Relaxed surfaces of MoSi7Se8S7F (P1)

Miller indices refer to the conventional cell with roughly a = 6.5 Å, b = 9.9 Å, c = 12.1 Å, alpha = 50.8°, beta = 104.5°, gamma = 98.0°. A slab's termination, or an adsorbate's site, needn't be the most stable one. Unless it was free, the lattice is the bulk crystal's, which may come from another functional.

A (100) slab (2 F, 2 Mo, 14 S, 16 Se and 14 Si atoms, net moment 6 μB), relaxed in r2SCAN+rVV10 with the first 23 atoms held:
48
Lattice="9.6053 0 0 -2.2837 9.6349 0 0 0 24.8812" pbc="T T F"
Si 0.046 4.781 10.022
Si 3.387 5.876 10.053
Si 3.59 9.519 10.172
Si 9.068 1.202 10.326
S 7.635 5.559 10.396
S 4.272 4.046 10.68
Se 4.756 7.619 10.825
S 3.889 0.253 10.851
Se 1.379 6.365 10.996
Se 0.718 2.923 11.145
F -2.057 9.553 11.068
Se 7.042 1.521 11.25
Se 5.24 5.533 13.631
Se 4.906 1.889 14.101
Se 1.405 0.849 14.198
S 8.154 3.216 14.278
S 1.966 4.307 14.306
Se -1.363 6.889 14.325
S 1.972 8.155 14.424
Si 6.093 3.751 14.63
S 5.422 8.965 14.713
Si 2.856 2.444 14.912
Si -0.057 8.533 15.067
Se 6.531 6.763 7.255
Se 6.204 3.121 7.737
Se 2.691 2.073 7.855
S -0.167 4.438 7.938
S 3.256 5.522 7.966
Se -0.082 8.103 8.011
S 3.246 9.376 8.089
Si 7.377 4.991 8.271
S 8.981 0.546 8.375
Si 4.153 3.659 8.563
Si 3.501 0.121 8.728
Mo 7.321 8.002 9.273
Mo 6.049 6.791 15.614
Si 8.373 3.56 16.361
Si 2.109 4.656 16.389
Si 2.311 8.29 16.514
S 6.364 4.356 16.734
Si 5.487 9.622 16.671
S 3 2.839 17.027
Se 3.475 6.385 17.167
S 0.328 8.662 17.193
Se 0.102 5.144 17.329
F 6.262 8.347 17.42
Se 9.009 1.71 17.515
Se 5.745 0.288 17.61

A (110) slab (3 F, 3 Mo, 21 S, 24 Se and 21 Si atoms, net moment 7 μB), relaxed in r2SCAN+rVV10 with the first 34 atoms held:
72
Lattice="10.5389 0 0 4.6788 11.16 0 0 0 31.4065" pbc="T T F"
S 11.652 6.424 11.928
S 9.413 0.53 12.28
S 3.731 4.732 12.869
S 9.06 4.327 13.251
S 11.285 9.905 13.534
Si 12.983 6.271 13.575
F 5.92 10.718 13.635
Si 10.583 0.667 13.976
Se 3.79 8.109 14.137
Se 6.538 2.108 14.281
Se 1.33 2.437 14.624
Se 8.734 7.693 14.691
Si 7.581 4.057 14.8
Si 10.449 4.195 14.856
Si 12.796 9.627 14.999
Se 6.101 5.657 15.189
Si 10.025 9.429 15.223
Se 11.906 5.827 15.526
Se 8.628 11.159 15.762
Se 9.5 0.067 15.855
Si 5.342 1.744 16.179
S 8.991 4.156 16.493
S 11.593 9.148 16.689
Mo 7.791 6.562 16.777
S 4.06 3.306 16.917
S 6.5 8.572 17.269
S 6.678 1.614 17.858
S 1.468 1.209 18.241
S 3.693 6.786 18.523
Si 5.39 3.152 18.565
F 8.867 7.599 18.624
Si 7.67 8.708 18.966
Se 6.736 4.991 19.127
Se 14.164 10.15 19.271
S 6.266 3.937 7.28
S 5.94 7.551 8.117
F 9.032 3.014 8.359
Si 7.719 3.896 8.596
S 3.907 1.802 8.71
Se 3.604 5.225 9.286
Se 8.829 5.702 9.556
Si 7.44 7.484 9.649
Si 4.571 7.254 9.715
Se 8.755 9.23 9.887
Se 6.113 10.671 9.883
Se 13.638 8.875 10.14
Si 5.152 2.075 10.336
Si 2.537 1.422 10.378
Se 7.132 2.796 10.714
Se 11.575 3.094 10.713
Si 2.407 4.884 11.17
S 5.982 7.354 11.378
Mo 4.835 9.652 11.752
S 4.027 1.387 11.954
Se 9.083 10.409 19.474
Si 2.97 0.951 19.741
Se 11.39 4.982 19.685
Si 10.629 0.798 19.859
Si 5.221 6.521 19.973
Si 12.988 6.465 20.251
Se 4.177 2.745 20.473
Se 9.404 2.493 20.708
Se 6.603 8.113 20.863
Se 11.658 8.136 21.027
Si 12.903 10.036 21.222
S 1.64 0.739 21.45
Mo 11.716 3.24 21.393
S 6.806 0.406 21.487
S 4.019 5.977 21.647
Si 8.372 1.192 22.873
S 14.157 10.398 22.876
Se 11.602 4.081 23.468

A (1-10) slab (3 F, 3 Mo, 21 S, 24 Se and 21 Si atoms, net moment 7 μB), relaxed in r2SCAN+rVV10 with the first 44 atoms held:
72
Lattice="11.1275 0 0 -4.9511 11.0419 0 0 0 31.9495" pbc="T T F"
S 8.577 0.688 12.066
S 6.279 6.563 12.342
Si -0.914 4.184 12.363
Si -3.327 9.88 12.453
Se 3.123 8.263 12.704
Se 6.078 2.957 13.01
Se 0.414 2.514 13.188
Se -1.847 8.341 13.256
Si 9.991 0.914 13.635
Si 7.229 1.119 13.686
Si 7.865 6.64 13.663
Se 3.585 5.296 14.226
Mo 4.953 7.452 14.185
Se -1.895 4.92 14.276
Se 6.361 10.119 14.26
Se 0.74 10.596 14.282
Si 2.071 8.781 14.582
Si 4.834 3.556 14.834
F 7.071 6.898 15.107
S 8.681 1.335 15.256
S 3.533 1.957 15.484
S 0.806 7.314 15.534
S 3.637 8.786 16.135
S 6.029 3.711 16.632
S 0.554 3.983 16.843
Si 2.19 7.48 17.139
S -1.744 9.858 17.119
Si 4.728 2.134 17.229
Se 0.051 0.517 17.481
Se -1.945 6.252 17.786
Se 6.208 0.594 18.033
Se 3.518 5.809 17.964
Si 1.968 4.209 18.411
Si -0.159 9.935 18.44
Si -0.795 4.414 18.463
Se 3.289 2.373 19.036
Se 6.689 8.592 19.002
Mo -3.071 10.747 18.961
Se 8.795 2.849 19.058
Se 1.209 8.215 19.052
Si 10.126 1.034 19.358
Si 7.938 6.851 19.61
F -0.952 10.194 19.883
S 0.657 4.63 20.032
S 0.848 8.293 7.418
Se 0.053 4.932 8.017
Se -1.488 10.772 8.386
Si -0.534 8.798 8.955
Si 2.238 8.228 9.087
Se 1.129 2.093 9.165
Se 3.358 6.188 9.344
Se -2.305 7.378 9.398
Mo 1.706 4.445 9.805
Si -1.099 5.521 9.806
Si 2.083 0.306 10.113
S 0.798 8.85 10.607
S -4.375 9.858 10.621
S 8.841 3.99 10.752
S 0.413 5.68 11.467
S 3.007 0.425 12.046
S 3.804 10.613 20.047
S 6.665 5.227 20.382
S 0.525 0.859 20.887
S -1.826 6.906 21.307
S 6.388 1.917 21.609
Si 8.262 5.143 21.707
Si 5.124 10.49 21.717
Se 5.908 8.471 22.065
Si 7.639 1.895 23.132
Se 9.059 3.881 23.253
Se 9.252 0.288 23.642
F 7.092 2.01 24.627
